Relaxed structures: R-3m Bi3Se4(0001) on Pm-3m Cu3Au(110)

5 cells of Bi3Se4(0001) on 4 of Cu3Au(110), with [10-10] along [001]; the film is strained by −0.6% and −2.6% in the plane and +2.7% along its normal. The learned potential PET-MAD placed the film on the substrate, for up to three pairs of terminations. DFT then relaxed up to 6 Å on each side of the interface, with the rest of the substrate held and the rest of the film rigid, and the same atoms of each slab alone.

The interface (20 Au, 15 Bi, 60 Cu and 20 Se atoms), relaxed in r2SCAN+rVV10:
115
Lattice="-7.4519 0 0 -3.726 -10.5386 0 0 0 38.4" pbc="T T F"
Au -7.451 -7.905 7.14
Au -3.725 -7.905 7.14
Au -7.451 -2.635 7.14
Au -3.725 -2.635 7.14
Cu -7.454 -5.269 7.216
Cu -3.728 -5.269 7.216
Cu -3.728 0 7.216
Cu -0.002 0 7.216
Cu -9.315 -9.219 8.402
Cu -5.589 -9.219 8.402
Cu -9.314 -6.588 8.4
Cu -5.589 -6.588 8.4
Cu -5.589 -3.95 8.402
Cu -1.863 -3.95 8.402
Cu -5.588 -1.319 8.4
Cu -1.863 -1.319 8.4
Cu -7.462 -7.904 9.751
Cu -3.736 -7.904 9.751
Au -7.45 -5.27 9.774
Au -3.724 -5.27 9.774
Cu -7.462 -2.635 9.751
Cu -3.736 -2.635 9.751
Au -7.45 -0.001 9.774
Au -3.724 -0.001 9.774
Cu -9.315 -9.215 11.053
Cu -5.589 -9.215 11.053
Cu -9.315 -6.59 11.055
Cu -5.589 -6.59 11.055
Cu -5.589 -3.945 11.053
Cu -1.863 -3.945 11.053
Cu -5.589 -1.321 11.055
Cu -1.863 -1.321 11.055
Au -7.452 -7.904 12.368
Au -3.726 -7.904 12.368
Cu -7.452 -5.269 12.368
Cu -3.726 -5.269 12.368
Au -7.452 -2.635 12.368
Au -3.726 -2.635 12.368
Cu -3.726 0 12.368
Cu 0 0 12.368
Cu -9.315 -9.221 13.685
Cu -5.589 -9.221 13.685
Cu -9.315 -6.587 13.685
Cu -5.589 -6.587 13.685
Cu -5.589 -3.952 13.685
Cu -1.863 -3.952 13.685
Cu -5.589 -1.317 13.685
Cu -1.863 -1.317 13.685
Au -11.169 -10.537 15.024
Cu -7.448 -7.906 14.976
Cu -3.728 -7.902 15.002
Au -7.456 -5.272 14.989
Au -3.718 -5.268 15.027
Cu -7.455 -2.636 14.991
Cu -3.721 -2.636 14.99
Au -3.729 -0.002 14.988
Cu -9.319 -9.212 16.33
Cu -5.57 -9.232 16.322
Cu -9.32 -6.599 16.336
Cu -5.567 -6.57 16.322
Cu -5.598 -3.958 16.312
Cu -1.861 -3.944 16.324
Cu -5.586 -1.322 16.322
Cu -1.867 -1.313 16.309
Au -7.419 -7.902 17.587
Au -3.723 -7.907 17.647
Cu -7.483 -5.255 17.563
Au -3.732 -2.681 17.629
Au -7.453 -2.587 17.631
Cu -3.752 -0.009 17.558
Cu -11.144 -10.519 17.745
Cu -3.693 -5.292 17.746
Cu -9.284 -9.214 18.95
Cu -5.568 -9.228 18.928
Cu -9.288 -6.591 18.948
Cu -5.569 -6.581 18.932
Cu -5.602 -4.014 18.868
Cu -1.86 -3.986 18.941
Cu -5.587 -1.282 18.942
Cu -1.875 -1.258 18.86
Se -7.416 -10.504 19.982
Se -7.421 -5.316 19.99
Bi -3.71 -10.187 20.794
Bi -3.711 -5.619 20.795
Se -5.38 -2.695 20.985
Se -1.651 -2.568 20.977
Se -9.452 -7.905 21.051
Bi -5.832 -7.906 21.313
Bi -7.27 -3.814 22.626
Bi -3.535 -1.45 22.624
Se -8.508 -9.983 24.646
Se -8.51 -5.82 24.65
Se -4.726 -3.642 24.568
Se -0.999 -1.622 24.565
Se -4.768 -7.899 24.671
Bi -6.028 -10 26.204
Bi -9.754 -7.892 26.204
Bi -6.028 -5.784 26.204
Bi -2.302 -3.676 26.204
Bi -6.028 -1.569 26.204
Se -3.564 -9.997 27.884
Se -7.29 -7.889 27.884
Se -3.564 -5.782 27.884
Se -7.29 -3.674 27.884
Se -3.564 -1.566 27.884
Bi -8.555 -9.992 29.904
Bi -4.829 -7.884 29.904
Bi -8.555 -5.777 29.904
Bi -4.829 -3.669 29.904
Bi -1.103 -1.561 29.904
Se -6.083 -9.992 31.348
Se -9.809 -7.884 31.348
Se -6.083 -5.776 31.348
Se -2.357 -3.669 31.348
Se -6.084 -1.561 31.348

The strained slab of R-3m Bi3Se4(0001) alone (15 Bi and 20 Se atoms), relaxed in r2SCAN+rVV10:
35
Lattice="-7.4519 0 0 -3.726 -10.5386 0 0 0 25.6" pbc="T T F"
Se -6.683 -10.297 7.372
Se -2.914 -7.922 7.773
Se -6.148 -1.814 7.923
Se -6.055 -5.768 8.036
Se -2.288 -3.775 8.011
Bi -4.508 -9.668 9.078
Bi -7.158 -8.148 9.154
Bi -3.822 -1.652 9.234
Bi -3.623 -5.874 9.374
Bi -7.336 -3.701 9.484
Se -8.394 -10.002 11.517
Se -8.449 -5.852 11.57
Se -4.78 -3.662 11.554
Se -1.014 -1.588 11.59
Se -4.64 -7.848 11.692
Bi -5.99 -10.001 13.194
Bi -9.716 -7.893 13.194
Bi -5.99 -5.785 13.194
Bi -2.264 -3.678 13.194
Bi -5.99 -1.57 13.194
Se -10.977 -9.998 14.874
Se -7.252 -7.89 14.874
Se -3.526 -5.783 14.874
Se -7.252 -3.675 14.874
Se -3.526 -1.567 14.874
Bi -8.517 -9.993 16.894
Bi -4.79 -7.886 16.894
Bi -8.517 -5.778 16.894
Bi -4.79 -3.67 16.894
Bi -1.065 -1.562 16.894
Se -6.045 -9.993 18.338
Se -9.771 -7.885 18.338
Se -6.045 -5.778 18.338
Se -2.319 -3.67 18.338
Se -6.045 -1.562 18.338

The interface (20 Au, 15 Bi, 60 Cu and 20 Se atoms), relaxed in r2SCAN+rVV10:
115
Lattice="-7.4519 0 0 -3.726 -10.5386 0 0 0 38.4" pbc="T T F"
Cu -9.315 -9.12 7.078
Cu -5.59 -9.12 7.078
Cu -9.315 -6.691 7.079
Cu -5.589 -6.691 7.079
Cu -5.59 -3.85 7.078
Cu -1.863 -3.85 7.078
Cu -5.589 -1.421 7.079
Cu -1.863 -1.421 7.079
Au -7.452 -5.27 8.111
Au -3.726 -5.27 8.111
Au -3.726 -0.001 8.111
Au 0 -0.001 8.111
Cu -7.453 -7.904 8.165
Cu -3.727 -7.904 8.165
Cu -7.452 -2.635 8.165
Cu -3.727 -2.635 8.165
Cu -9.315 -9.242 9.543
Cu -5.589 -9.242 9.543
Cu -9.315 -6.565 9.544
Cu -5.589 -6.565 9.544
Cu -5.589 -3.972 9.543
Cu -1.863 -3.972 9.543
Cu -5.589 -1.296 9.544
Cu -1.863 -1.296 9.544
Au -7.451 -7.904 10.822
Au -3.725 -7.904 10.822
Cu -7.453 -5.269 10.8
Cu -3.727 -5.269 10.8
Au -7.451 -2.635 10.822
Au -3.725 -2.635 10.822
Cu -3.727 0 10.8
Cu -0.001 0 10.8
Cu -9.315 -9.221 12.121
Cu -5.589 -9.221 12.121
Cu -9.315 -6.587 12.121
Cu -5.589 -6.587 12.121
Cu -5.589 -3.952 12.121
Cu -1.863 -3.952 12.121
Cu -5.589 -1.317 12.121
Cu -1.863 -1.317 12.121
Cu -7.452 -7.904 13.438
Cu -3.726 -7.904 13.438
Au -7.452 -5.269 13.438
Au -3.726 -5.269 13.438
Cu -7.452 -2.635 13.438
Cu -3.726 -2.635 13.438
Au -3.726 0 13.438
Au 0 0 13.438
Cu -9.323 -9.188 14.739
Cu -5.6 -6.602 14.73
Cu -1.869 -3.953 14.723
Cu -5.601 -1.327 14.744
Cu -1.858 -1.322 14.708
Cu -5.582 -9.22 14.765
Cu -9.311 -6.569 14.766
Cu -5.597 -3.954 14.769
Cu -7.489 -10.518 16.032
Cu -11.155 -10.503 16.07
Au -7.438 -7.904 16.092
Au -3.732 -7.861 16.101
Cu -7.42 -5.279 16.086
Cu -3.798 -5.266 16.062
Au -7.467 -2.639 16.09
Au -3.731 -2.63 16.075
Cu -1.87 -4.07 17.242
Cu -1.862 -1.179 17.207
Cu -5.607 -1.244 17.286
Cu -9.34 -9.201 17.363
Cu -5.551 -9.188 17.383
Cu -9.306 -6.587 17.371
Cu -5.617 -6.554 17.42
Cu -5.607 -3.955 17.396
Au -7.445 -10.507 18.612
Au -3.745 -10.528 18.702
Cu -7.436 -7.902 18.728
Au -3.736 -5.281 18.689
Cu -3.274 -2.615 18.687
Cu -3.707 -7.919 18.787
Au -7.511 -5.247 18.753
Cu -8.02 -2.591 18.787
Se -5.592 -2.509 19.468
Se -5.486 -7.891 20.543
Se -9.263 -7.769 20.527
Se -2.042 -2.005 20.77
Bi -2.016 -4.965 20.851
Bi -5.768 -4.888 20.964
Bi -7.394 -9.958 21.29
Se -6.51 -0.221 21.323
Bi -3.691 -8.507 22.576
Bi -7.431 -2.462 22.627
Se -1.397 -0.028 24.539
Se -8.831 -8.476 24.607
Se -5.139 -6.358 24.589
Se -8.893 -4.282 24.621
Se -5.113 -2.148 24.603
Bi -6.384 -8.471 26.166
Bi -2.658 -6.363 26.166
Bi -6.384 -4.255 26.166
Bi -2.658 -2.148 26.166
Bi -6.384 -0.04 26.166
Se -3.92 -8.468 27.845
Se -7.646 -6.36 27.845
Se -3.92 -4.253 27.845
Se -7.646 -2.145 27.845
Se -3.92 -0.037 27.845
Bi -8.911 -8.463 29.865
Bi -5.185 -6.356 29.865
Bi -8.911 -4.248 29.865
Bi -5.185 -2.14 29.865
Bi -1.459 -0.033 29.865
Se -6.44 -8.463 31.309
Se -2.714 -6.355 31.309
Se -6.44 -4.248 31.309
Se -2.714 -2.14 31.309
Se -6.44 -0.032 31.309
